Relaxed structures from a DFT study of InMe3 adsorbed on β-Si3N4(0001) with 6.0 NH2 and 6.0 NH per nm²

They can include metastable forms and reference structures, such as a clean host or a free molecule. Learned potentials proposed many of the starting structures, and made any amorphous part.

A slab (C3H54InN69Si45), relaxed in r2SCAN+rVV10 with the first 60 atoms held:
172
Lattice="13.1581 0 0 -6.5791 11.3953 0 0 0 30" pbc="T T F"
H 10.907 0.976 5
H 6.859 1.361 5
H 1.971 1.461 5
H 4.328 4.775 5
H 0.28 5.159 5
H 8.55 5.26 5
H -2.251 8.573 5
H 6.859 8.957 5
H 1.971 9.058 5
H 4.546 1.866 5.36
H -0.657 2.727 5.36
H 9.268 3.005 5.359
H -2.033 5.664 5.36
H 5.922 6.525 5.36
H 2.689 6.803 5.359
H 4.546 9.463 5.36
H -0.657 10.323 5.36
H -3.89 10.602 5.359
N 8.772 0 6.197
Si 10.487 0.212 6.197
Si 7.731 1.379 6.197
Si 1.52 2.207 6.197
N -0.203 2.392 6.197
N 4.609 2.426 6.197
N 8.752 2.779 6.197
N 2.193 3.798 6.197
Si 3.908 4.011 6.197
Si 1.152 5.177 6.197
Si 8.099 6.006 6.197
N -1.97 6.225 6.197
N 6.376 6.191 6.197
N 2.173 6.577 6.197
N -4.386 7.597 6.197
Si -2.672 7.809 6.197
Si 7.731 8.975 6.197
Si 1.52 9.804 6.197
N -0.203 9.989 6.197
N 4.609 10.023 6.197
N -4.406 10.375 6.197
N 4.386 0 7.649
N 10.985 1.02 7.649
N 1.97 1.372 7.649
N 6.782 1.406 7.649
Si 5.059 1.591 7.649
Si -1.152 2.42 7.649
Si 9.251 3.586 7.649
N -2.193 3.799 7.649
N 4.406 4.818 7.649
N 0.203 5.205 7.649
N 8.549 5.171 7.649
Si -1.52 5.389 7.649
Si 5.427 6.218 7.649
Si 2.672 7.384 7.649
N 4.386 7.597 7.649
N -2.173 8.617 7.649
N 1.97 8.969 7.649
N 6.782 9.003 7.649
Si 5.059 9.188 7.649
Si -1.152 10.017 7.649
Si -3.908 11.183 7.649
N 8.773 0.002 9.126
Si 10.495 0.2 9.103
Si 7.74 1.39 9.097
Si 1.504 2.209 9.101
N -0.222 2.391 9.097
N 4.617 2.413 9.094
N 8.758 2.794 9.098
N 2.193 3.799 9.129
Si 3.913 3.999 9.102
Si 1.159 5.189 9.103
Si 8.084 6.006 9.102
N -1.962 6.212 9.096
N 6.36 6.189 9.094
N 2.18 6.591 9.095
N 8.77 7.596 9.128
Si -2.668 7.796 9.102
Si 7.737 8.986 9.102
Si 1.512 9.805 9.102
N -0.216 9.992 9.1
N 4.619 10.01 9.095
N -4.4 10.388 9.094
N 4.38 -0.001 10.647
N 10.986 0.999 10.559
N 1.952 1.379 10.555
N 6.794 1.413 10.552
Si 5.072 1.584 10.552
Si -1.166 2.403 10.561
Si 9.244 3.605 10.56
N 4.414 4.799 10.556
N 0.216 5.215 10.556
N 8.532 5.178 10.558
Si -1.502 5.382 10.556
Si 5.417 6.206 10.556
Si 2.668 7.401 10.556
N 4.387 7.595 10.647
N -2.181 8.603 10.558
N 1.968 8.98 10.553
N 6.796 9.018 10.556
Si 5.075 9.182 10.557
Si -1.169 10.004 10.552
Si -3.917 11.201 10.553
N 10.963 3.796 10.653
N -0.16 2.409 11.942
N 4.551 2.445 11.938
N 8.743 2.731 11.947
N 6.423 6.219 11.936
N -2.009 6.251 11.938
N 2.174 6.521 11.936
N -0.154 9.992 11.926
N 4.568 10.046 11.94
N -4.412 10.326 11.937
Si 10.481 0.22 12.028
Si 7.747 1.352 11.998
Si 1.533 2.209 12.019
Si 3.895 4.03 12.02
Si 1.143 5.159 12.022
Si 8.116 6.011 12.024
Si -2.685 7.815 12.016
Si 7.718 8.963 12.023
Si 1.54 9.791 12.029
N 2.193 3.796 12.176
N -4.387 7.605 12.18
N 2.191 11.384 12.172
H 4.08 1.82 12.595
H 9.502 2.684 12.629
H -0.503 3.076 12.632
H -2.43 5.619 12.62
H 2.926 6.477 12.623
H 6.074 6.882 12.626
H 4.168 9.414 12.633
H -3.687 10.352 12.648
H -0.693 10.075 12.778
H 6.065 2.199 13.299
N 10.898 1.119 13.431
N 2.107 1.382 13.428
N 4.341 4.923 13.426
N 0.147 5.076 13.428
N 8.689 5.197 13.425
N 6.728 8.892 13.432
N 2.072 8.968 13.437
N 6.769 1.475 13.461
H 5.324 5.125 13.549
N -2.198 8.668 13.46
H 1.741 0.458 13.607
H 6.227 0.625 13.6
H 11.865 1.339 13.614
H 8.409 4.246 13.613
H -0.54 5.798 13.579
H 1.802 8.005 13.567
H 6.062 9.632 13.598
H -1.258 8.479 13.785
H -2.837 8.517 14.23
H 10.389 0.902 14.277
H 2.101 1.942 14.269
H 3.945 4.567 14.286
H 0.628 4.834 14.283
H 8.726 5.737 14.277
H 7.189 8.603 14.283
H 2.028 9.493 14.299
H 9.791 3.108 14.992
H 4.688 2.301 15.601
H 0.395 10.426 15.564
In 7.406 1.779 15.72
C 9.213 3.003 15.91
H 2.085 10.704 16.041
H 5.527 3.797 16.052
C 5.487 2.718 16.22
C 1.055 11.04 16.185
H 8.954 4.001 16.268
H 9.863 2.539 16.656
H 0.794 10.844 17.227
H 5.221 2.551 17.266

A slab (C3H54InN69Si45), relaxed in r2SCAN+rVV10 with the first 60 atoms held:
172
Lattice="13.1581 0 0 -6.5791 11.3953 0 0 0 30" pbc="T T F"
H 10.907 0.976 5
H 6.859 1.361 5
H 1.971 1.461 5
H 4.328 4.775 5
H 0.28 5.159 5
H 8.55 5.26 5
H -2.251 8.573 5
H 6.859 8.957 5
H 1.971 9.058 5
H 4.546 1.866 5.36
H -0.657 2.727 5.36
H 9.268 3.005 5.359
H -2.033 5.664 5.36
H 5.922 6.525 5.36
H 2.689 6.803 5.359
H 4.546 9.463 5.36
H -0.657 10.323 5.36
H -3.89 10.602 5.359
N 8.772 0 6.197
Si 10.487 0.212 6.197
Si 7.731 1.379 6.197
Si 1.52 2.207 6.197
N -0.203 2.392 6.197
N 4.609 2.426 6.197
N 8.752 2.779 6.197
N 2.193 3.798 6.197
Si 3.908 4.011 6.197
Si 1.152 5.177 6.197
Si 8.099 6.006 6.197
N -1.97 6.225 6.197
N 6.376 6.191 6.197
N 2.173 6.577 6.197
N -4.386 7.597 6.197
Si -2.672 7.809 6.197
Si 7.731 8.975 6.197
Si 1.52 9.804 6.197
N -0.203 9.989 6.197
N 4.609 10.023 6.197
N -4.406 10.375 6.197
N 4.386 0 7.649
N 10.985 1.02 7.649
N 1.97 1.372 7.649
N 6.782 1.406 7.649
Si 5.059 1.591 7.649
Si -1.152 2.42 7.649
Si 9.251 3.586 7.649
N -2.193 3.799 7.649
N 4.406 4.818 7.649
N 0.203 5.205 7.649
N 8.549 5.171 7.649
Si -1.52 5.389 7.649
Si 5.427 6.218 7.649
Si 2.672 7.384 7.649
N 4.386 7.597 7.649
N -2.173 8.617 7.649
N 1.97 8.969 7.649
N 6.782 9.003 7.649
Si 5.059 9.188 7.649
Si -1.152 10.017 7.649
Si -3.908 11.183 7.649
N 8.774 -0.001 9.128
Si 10.494 0.2 9.103
Si 7.74 1.388 9.102
Si 1.505 2.209 9.097
N -0.22 2.389 9.098
N 4.613 2.414 9.099
N 8.76 2.792 9.096
N 2.191 3.799 9.126
Si 3.911 4.004 9.102
Si 1.159 5.191 9.103
Si 8.085 6.006 9.103
N -1.96 6.21 9.097
N 6.36 6.189 9.095
N 2.18 6.592 9.095
N -4.386 7.597 9.128
Si -2.665 7.795 9.101
Si 7.738 8.986 9.102
Si 1.508 9.804 9.102
N -0.217 9.988 9.094
N 4.618 10.011 9.094
N -4.399 10.389 9.094
N 10.987 1.001 10.559
N 1.959 1.379 10.551
N 6.798 1.406 10.558
Si 5.079 1.583 10.552
Si -1.165 2.404 10.561
Si 9.248 3.605 10.556
N 4.396 4.812 10.553
N 0.221 5.216 10.559
N 8.534 5.176 10.556
Si -1.498 5.386 10.561
Si 5.415 6.208 10.557
Si 2.668 7.401 10.557
N 4.387 7.599 10.648
N -2.17 8.598 10.555
N 1.95 8.973 10.556
N 6.795 9.02 10.556
Si 5.075 9.185 10.556
Si -1.162 9.999 10.553
Si -3.908 11.197 10.551
N -2.19 11.391 10.647
N -2.19 3.797 10.653
N -0.157 2.407 11.947
N 4.582 2.468 11.926
N 8.748 2.732 11.939
N 6.424 6.219 11.936
N -2.005 6.254 11.942
N 2.174 6.53 11.94
N -0.158 10.008 11.937
N 4.562 10.051 11.937
N -4.393 10.315 11.937
Si 10.474 0.225 12.025
Si 7.733 1.364 12.016
Si 1.535 2.235 11.998
Si 3.909 4.035 12.028
Si 1.147 5.168 12.028
Si 8.119 6.007 12.022
Si -2.679 7.82 12.019
Si 7.721 8.955 12.02
Si 1.538 9.799 12.023
N 2.204 3.803 12.171
N -4.384 7.598 12.176
N 2.187 11.39 12.179
H 9.507 2.682 12.619
H -0.497 3.083 12.631
H -2.411 5.623 12.632
H 2.92 6.499 12.634
H 6.084 6.89 12.624
H 4.164 9.417 12.627
H -3.615 10.22 12.593
H -0.543 10.622 12.649
H 4.786 1.962 12.777
H 1.649 0.356 13.299
N 10.89 1.13 13.426
N 4.356 4.906 13.438
N 0.162 5.079 13.432
N 8.69 5.187 13.428
N -2.251 8.732 13.428
N 6.726 8.896 13.427
N 2.094 8.978 13.433
N 1.923 1.328 13.46
N 6.751 1.36 13.46
H 2.931 1.286 13.592
H 11.853 1.358 13.619
H 8.409 4.23 13.579
H 5.325 5.153 13.567
H -0.508 5.808 13.621
H 1.786 8.031 13.599
H -1.268 8.876 13.607
H 6.062 9.648 13.553
H 6.448 2.27 13.787
H 7.198 0.878 14.23
H 10.397 0.896 14.275
H 3.923 4.604 14.3
H 0.603 4.737 14.274
H 8.659 5.724 14.283
H -2.734 8.447 14.269
H 7.234 8.73 14.285
H 2.117 9.521 14.283
H -0.991 3.129 14.984
H 3.943 2.745 15.589
H -4.29 10.522 15.597
In 1.351 1.727 15.722
C -0.621 2.666 15.899
H 2.839 4.066 16.03
H -6.001 10.476 16.061
H 11.799 1.936 16.238
C 3.07 3.01 16.192
C -5.053 10.994 16.223
H -0.554 3.448 16.66
H 3.354 2.898 17.241
H -4.765 10.848 17.266

A slab (C3H54InN69Si45), relaxed in r2SCAN+rVV10 with the first 60 atoms held:
172
Lattice="13.1581 0 0 -6.5791 11.3953 0 0 0 30" pbc="T T F"
H 10.907 0.976 5
H 6.859 1.361 5
H 1.971 1.461 5
H 4.328 4.775 5
H 0.28 5.159 5
H 8.55 5.26 5
H -2.251 8.573 5
H 6.859 8.957 5
H 1.971 9.058 5
H 4.546 1.866 5.36
H -0.657 2.727 5.36
H 9.268 3.005 5.359
H -2.033 5.664 5.36
H 5.922 6.525 5.36
H 2.689 6.803 5.359
H 4.546 9.463 5.36
H -0.657 10.323 5.36
H -3.89 10.602 5.359
N 8.772 0 6.197
Si 10.487 0.212 6.197
Si 7.731 1.379 6.197
Si 1.52 2.207 6.197
N -0.203 2.392 6.197
N 4.609 2.426 6.197
N 8.752 2.779 6.197
N 2.193 3.798 6.197
Si 3.908 4.011 6.197
Si 1.152 5.177 6.197
Si 8.099 6.006 6.197
N -1.97 6.225 6.197
N 6.376 6.191 6.197
N 2.173 6.577 6.197
N -4.386 7.597 6.197
Si -2.672 7.809 6.197
Si 7.731 8.975 6.197
Si 1.52 9.804 6.197
N -0.203 9.989 6.197
N 4.609 10.023 6.197
N -4.406 10.375 6.197
N 4.386 0 7.649
N 10.985 1.02 7.649
N 1.97 1.372 7.649
N 6.782 1.406 7.649
Si 5.059 1.591 7.649
Si -1.152 2.42 7.649
Si 9.251 3.586 7.649
N -2.193 3.799 7.649
N 4.406 4.818 7.649
N 0.203 5.205 7.649
N 8.549 5.171 7.649
Si -1.52 5.389 7.649
Si 5.427 6.218 7.649
Si 2.672 7.384 7.649
N 4.386 7.597 7.649
N -2.173 8.617 7.649
N 1.97 8.969 7.649
N 6.782 9.003 7.649
Si 5.059 9.188 7.649
Si -1.152 10.017 7.649
Si -3.908 11.183 7.649
N 8.774 -0.001 9.128
Si 10.494 0.2 9.103
Si 7.74 1.388 9.102
Si 1.505 2.209 9.097
N -0.22 2.389 9.098
N 4.613 2.414 9.1
N 8.76 2.792 9.096
N 2.191 3.798 9.126
Si 3.911 4.004 9.103
Si 1.159 5.191 9.103
Si 8.085 6.006 9.103
N -1.96 6.21 9.097
N 6.36 6.189 9.095
N 2.181 6.592 9.095
N -4.386 7.596 9.128
Si -2.665 7.795 9.101
Si 7.738 8.986 9.102
Si 1.508 9.804 9.102
N -0.217 9.988 9.094
N 4.618 10.011 9.094
N -4.399 10.389 9.093
N 10.987 1.001 10.56
N 1.959 1.378 10.551
N 6.799 1.406 10.558
Si 5.079 1.583 10.552
Si -1.165 2.404 10.561
Si 9.249 3.605 10.556
N 4.396 4.811 10.554
N 0.221 5.217 10.558
N 8.534 5.176 10.556
Si -1.498 5.386 10.56
Si 5.415 6.207 10.557
Si 2.669 7.401 10.557
N 4.387 7.599 10.648
N -2.17 8.598 10.555
N 1.951 8.973 10.556
N 6.795 9.02 10.555
Si 5.075 9.185 10.556
Si -1.162 9.999 10.553
Si -3.908 11.196 10.551
N -2.19 11.391 10.647
N -2.189 3.797 10.653
N -0.156 2.407 11.947
N 4.582 2.467 11.926
N 8.749 2.732 11.939
N 6.423 6.216 11.937
N -2.006 6.254 11.941
N 2.174 6.53 11.94
N -0.158 10.009 11.937
N 4.561 10.05 11.936
N -4.393 10.314 11.937
Si 10.474 0.225 12.027
Si 7.733 1.364 12.017
Si 1.536 2.235 11.997
Si 3.908 4.035 12.029
Si 1.147 5.169 12.027
Si 8.118 6.006 12.023
Si -2.68 7.82 12.019
Si 7.72 8.953 12.02
Si 1.538 9.799 12.024
N 2.203 3.803 12.17
N -4.384 7.597 12.175
N 2.187 11.39 12.181
H 9.506 2.684 12.621
H -0.495 3.086 12.629
H -2.412 5.623 12.631
H 2.919 6.5 12.635
H 6.083 6.887 12.626
H 4.161 9.415 12.626
H -3.617 10.22 12.593
H -0.543 10.623 12.648
H 4.786 1.962 12.778
H 1.641 0.356 13.301
N 10.896 1.129 13.429
N 4.352 4.902 13.442
N 0.161 5.083 13.428
N 8.69 5.186 13.429
N -2.251 8.731 13.427
N 6.722 8.893 13.424
N 2.093 8.977 13.433
N 1.926 1.326 13.458
N 6.751 1.361 13.461
H 6.057 9.644 13.546
H 2.935 1.274 13.581
H 11.863 1.349 13.612
H 8.407 4.23 13.581
H 5.322 5.146 13.576
H -0.513 5.807 13.618
H 1.785 8.031 13.599
H -1.268 8.876 13.605
H 6.445 2.269 13.787
H 7.197 0.88 14.231
H 10.413 0.883 14.281
H 3.92 4.589 14.3
H 0.584 4.719 14.27
H 8.659 5.724 14.283
H -2.731 8.442 14.269
H 7.228 8.732 14.285
H 2.115 9.521 14.283
H -0.98 3.106 14.956
H 4.028 2.576 15.51
H -4.459 10.467 15.625
In 1.379 1.737 15.722
C -0.521 2.817 15.902
H 6.961 10.551 15.966
C 3.22 2.834 16.202
H 3.071 3.917 16.173
C -5.226 10.992 16.202
H -1.233 2.191 16.445
H -0.368 3.728 16.486
H 3.564 2.581 17.207
H -5.026 10.817 17.261

A slab (C3H54InN69Si45), relaxed in r2SCAN+rVV10 with the first 60 atoms held:
172
Lattice="13.1581 0 0 -6.5791 11.3953 0 0 0 30" pbc="T T F"
H 10.907 0.976 5
H 6.859 1.361 5
H 1.971 1.461 5
H 4.328 4.775 5
H 0.28 5.159 5
H 8.55 5.26 5
H -2.251 8.573 5
H 6.859 8.957 5
H 1.971 9.058 5
H 4.546 1.866 5.36
H -0.657 2.727 5.36
H 9.268 3.005 5.359
H -2.033 5.664 5.36
H 5.922 6.525 5.36
H 2.689 6.803 5.359
H 4.546 9.463 5.36
H -0.657 10.323 5.36
H -3.89 10.602 5.359
N 8.772 0 6.197
Si 10.487 0.212 6.197
Si 7.731 1.379 6.197
Si 1.52 2.207 6.197
N -0.203 2.392 6.197
N 4.609 2.426 6.197
N 8.752 2.779 6.197
N 2.193 3.798 6.197
Si 3.908 4.011 6.197
Si 1.152 5.177 6.197
Si 8.099 6.006 6.197
N -1.97 6.225 6.197
N 6.376 6.191 6.197
N 2.173 6.577 6.197
N -4.386 7.597 6.197
Si -2.672 7.809 6.197
Si 7.731 8.975 6.197
Si 1.52 9.804 6.197
N -0.203 9.989 6.197
N 4.609 10.023 6.197
N -4.406 10.375 6.197
N 4.386 0 7.649
N 10.985 1.02 7.649
N 1.97 1.372 7.649
N 6.782 1.406 7.649
Si 5.059 1.591 7.649
Si -1.152 2.42 7.649
Si 9.251 3.586 7.649
N -2.193 3.799 7.649
N 4.406 4.818 7.649
N 0.203 5.205 7.649
N 8.549 5.171 7.649
Si -1.52 5.389 7.649
Si 5.427 6.218 7.649
Si 2.672 7.384 7.649
N 4.386 7.597 7.649
N -2.173 8.617 7.649
N 1.97 8.969 7.649
N 6.782 9.003 7.649
Si 5.059 9.188 7.649
Si -1.152 10.017 7.649
Si -3.908 11.183 7.649
Si 10.49 0.199 9.102
Si 7.737 1.389 9.102
Si 1.512 2.208 9.102
N -0.217 2.395 9.1
N 4.618 2.413 9.095
N 8.758 2.791 9.094
N 2.194 3.8 9.126
Si 3.915 3.998 9.103
Si 1.16 5.188 9.097
Si 8.083 6.008 9.102
N -1.962 6.211 9.093
N 6.357 6.189 9.097
N 2.178 6.593 9.098
N -4.386 7.597 9.128
Si -2.666 7.798 9.102
Si 7.738 8.988 9.103
Si 1.505 9.804 9.103
N -0.219 9.988 9.094
N 4.617 10.01 9.096
N -4.399 10.39 9.095
N 2.191 11.394 9.128
N 10.976 1.006 10.558
N 1.969 1.384 10.553
N 6.796 1.421 10.556
Si 5.075 1.585 10.557
Si -1.169 2.407 10.552
Si 9.24 3.604 10.553
N 10.959 3.797 10.647
N 4.407 4.797 10.559
N 0.214 5.211 10.551
N 8.53 5.177 10.555
Si -1.508 5.383 10.551
Si 5.413 6.201 10.561
Si 2.664 7.403 10.561
N -2.165 8.597 10.556
N 1.952 8.977 10.559
N 6.794 9.013 10.556
Si 5.076 9.18 10.556
Si -1.162 10.004 10.556
Si -3.911 11.199 10.557
N -2.192 11.393 10.648
N 4.383 7.594 10.654
N -0.154 2.395 11.926
N 4.568 2.449 11.94
N 8.746 2.729 11.937
N -2.03 6.244 11.937
N 6.418 6.206 11.942
N 2.162 6.529 11.947
N -0.156 10.016 11.937
N 4.57 10.05 11.939
N -4.407 10.32 11.936
Si 10.473 0.218 12.017
Si 7.717 1.365 12.023
Si 1.54 2.194 12.028
Si 3.902 4.019 12.028
Si 1.167 5.149 11.997
Si 8.112 6.007 12.019
Si -2.685 7.829 12.02
Si 7.721 8.957 12.022
Si 1.537 9.808 12.026
N 8.771 0.008 12.18
N 2.191 3.787 12.17
N 8.771 7.594 12.176
H 4.168 1.819 12.634
H 9.47 2.757 12.649
H -2.501 5.618 12.592
H 2.918 6.485 12.631
H 6.075 6.873 12.632
H 4.149 9.418 12.62
H -3.655 10.278 12.624
H -0.506 10.678 12.627
H -0.695 2.467 12.778
H -0.519 5.991 13.296
N 6.728 1.295 13.433
N 2.071 1.372 13.439
N 4.317 4.917 13.432
N 8.687 5.18 13.427
N -2.238 8.72 13.426
N 6.726 8.873 13.428
N 2.111 8.995 13.427
N 10.961 1.07 13.46
N 0.184 5.264 13.457
H 1.799 0.409 13.569
H 6.062 2.035 13.599
H 8.321 4.257 13.608
H -0.359 4.414 13.583
H 5.284 5.132 13.621
H 1.826 8.047 13.618
H -1.256 8.919 13.552
H 6.038 9.595 13.58
H 11.899 0.876 13.789
H 10.319 0.926 14.23
H 7.187 1.003 14.283
H 2.022 1.899 14.3
H 3.8 4.707 14.274
H 8.682 5.741 14.269
H -2.636 8.362 14.285
H 7.207 8.631 14.283
H 2.152 9.539 14.276
H 3.187 6.875 14.986
H 0.353 2.806 15.565
H -1.913 6.076 15.578
In 0.8 5.552 15.723
C 2.611 6.771 15.906
H -1.081 7.57 16.049
H 2.037 3.073 16.066
C 1.007 3.417 16.194
C -1.122 6.491 16.21
H 2.356 7.771 16.263
H 3.262 6.308 16.651
H 0.729 3.226 17.232
H -1.402 6.317 17.251

A slab (C3H54InN69Si45), relaxed in r2SCAN+rVV10 with the first 60 atoms held:
172
Lattice="13.1581 0 0 -6.5791 11.3953 0 0 0 30" pbc="T T F"
H 10.907 0.976 5
H 6.859 1.361 5
H 1.971 1.461 5
H 4.328 4.775 5
H 0.28 5.159 5
H 8.55 5.26 5
H -2.251 8.573 5
H 6.859 8.957 5
H 1.971 9.058 5
H 4.546 1.866 5.36
H -0.657 2.727 5.36
H 9.268 3.005 5.359
H -2.033 5.664 5.36
H 5.922 6.525 5.36
H 2.689 6.803 5.359
H 4.546 9.463 5.36
H -0.657 10.323 5.36
H -3.89 10.602 5.359
N 8.772 0 6.197
Si 10.487 0.212 6.197
Si 7.731 1.379 6.197
Si 1.52 2.207 6.197
N -0.203 2.392 6.197
N 4.609 2.426 6.197
N 8.752 2.779 6.197
N 2.193 3.798 6.197
Si 3.908 4.011 6.197
Si 1.152 5.177 6.197
Si 8.099 6.006 6.197
N -1.97 6.225 6.197
N 6.376 6.191 6.197
N 2.173 6.577 6.197
N -4.386 7.597 6.197
Si -2.672 7.809 6.197
Si 7.731 8.975 6.197
Si 1.52 9.804 6.197
N -0.203 9.989 6.197
N 4.609 10.023 6.197
N -4.406 10.375 6.197
N 4.386 0 7.649
N 10.985 1.02 7.649
N 1.97 1.372 7.649
N 6.782 1.406 7.649
Si 5.059 1.591 7.649
Si -1.152 2.42 7.649
Si 9.251 3.586 7.649
N -2.193 3.799 7.649
N 4.406 4.818 7.649
N 0.203 5.205 7.649
N 8.549 5.171 7.649
Si -1.52 5.389 7.649
Si 5.427 6.218 7.649
Si 2.672 7.384 7.649
N 4.386 7.597 7.649
N -2.173 8.617 7.649
N 1.97 8.969 7.649
N 6.782 9.003 7.649
Si 5.059 9.188 7.649
Si -1.152 10.017 7.649
Si -3.908 11.183 7.649
N 8.772 0 9.131
Si 10.493 0.201 9.103
Si 7.738 1.39 9.102
Si 1.506 2.208 9.102
N -0.219 2.391 9.096
N 4.616 2.412 9.095
N 8.759 2.793 9.096
N 2.192 3.798 9.131
Si 3.913 3.999 9.102
Si 1.158 5.188 9.102
Si 8.086 6.006 9.103
N -1.961 6.211 9.096
N 6.361 6.19 9.094
N 2.18 6.59 9.094
N -4.386 7.597 9.131
Si -2.665 7.797 9.101
Si 7.738 8.986 9.101
Si 1.506 9.805 9.101
N -0.219 9.99 9.095
N 4.617 10.011 9.094
N -4.398 10.389 9.095
N 10.988 1.005 10.557
N 1.955 1.376 10.555
N 6.793 1.417 10.555
Si 5.074 1.589 10.558
Si -1.162 2.408 10.559
Si 9.245 3.601 10.559
N 4.411 4.803 10.553
N 0.215 5.215 10.557
N 8.534 5.175 10.557
Si -1.505 5.387 10.559
Si 5.417 6.208 10.555
Si 2.667 7.398 10.555
N 4.386 7.597 10.648
N -2.17 8.602 10.555
N 1.954 8.972 10.553
N 6.793 9.015 10.553
Si 5.073 9.184 10.555
Si -1.161 10.005 10.557
Si -3.913 11.196 10.557
N 4.386 0 10.659
N -2.193 3.799 10.655
N -0.154 2.415 11.942
N 4.565 2.461 11.938
N 8.747 2.724 11.942
N 6.425 6.218 11.935
N -2.014 6.257 11.942
N 2.173 6.521 11.935
N -0.151 10.009 11.938
N 4.561 10.052 11.935
N -4.414 10.32 11.938
Si 10.476 0.229 12.02
Si 7.72 1.359 12.017
Si 1.542 2.208 12.017
Si 3.897 4.035 12.019
Si 1.143 5.16 12.02
Si 8.118 6.007 12.02
Si -2.684 7.828 12.017
Si 7.715 8.955 12.019
Si 1.546 9.801 12.019
N 8.77 -0.001 12.184
N 2.194 3.797 12.184
N -4.386 7.599 12.184
H 4.153 1.828 12.622
H 9.503 2.678 12.624
H -0.492 3.093 12.624
H -2.433 5.625 12.624
H 2.93 6.476 12.616
H 6.084 6.896 12.617
H 4.143 9.418 12.616
H -3.66 10.279 12.621
H -0.493 10.682 12.622
N 10.911 1.13 13.429
N 6.706 1.297 13.426
N 2.101 1.361 13.426
N 4.331 4.951 13.416
N 0.145 5.086 13.429
N 8.681 5.18 13.429
N -2.23 8.738 13.426
N 6.705 8.873 13.416
N 2.122 8.967 13.416
H 1.717 0.435 13.559
H 11.89 1.335 13.569
H 6.097 2.092 13.561
H 8.369 4.23 13.569
H 5.31 5.159 13.555
H -0.522 5.831 13.569
H 1.813 8.016 13.556
H -1.236 8.867 13.56
H 6.035 9.616 13.556
H 10.475 0.809 14.282
H 7.215 1.089 14.277
H 2.024 1.904 14.277
H 3.894 4.653 14.277
H 0.642 4.87 14.282
H 8.621 5.719 14.282
H -2.663 8.402 14.277
H 7.182 8.643 14.277
H 2.083 9.495 14.276
H 4.387 2.612 14.914
H -4.46 10.098 14.92
H 0.068 10.077 14.921
In 4.39 -0.001 15.734
C 4.409 2.168 15.91
C -4.078 10.328 15.915
C -0.322 10.293 15.916
H 5.307 2.52 16.421
H -0.465 9.346 16.439
H -4.826 10.925 16.439
H 3.532 2.517 16.459
H -3.938 9.387 16.453
H 0.423 10.884 16.455

The free adsorbate (C3H9In), relaxed in r2SCAN+rVV10:
13
C3H9In
In -0.014 -0.007 -0.009
C 1.754 1.248 0.066
H 1.554 2.246 -0.321
H 2.575 0.803 -0.498
H 2.081 1.347 1.103
C 0.205 -2.164 0.075
H 0.99 -2.497 -0.605
H -0.724 -2.674 -0.177
H 0.498 -2.46 1.084
C -1.974 0.909 -0.152
H -2.117 1.298 -1.162
H -2.772 0.198 0.059
H -2.055 1.751 0.537
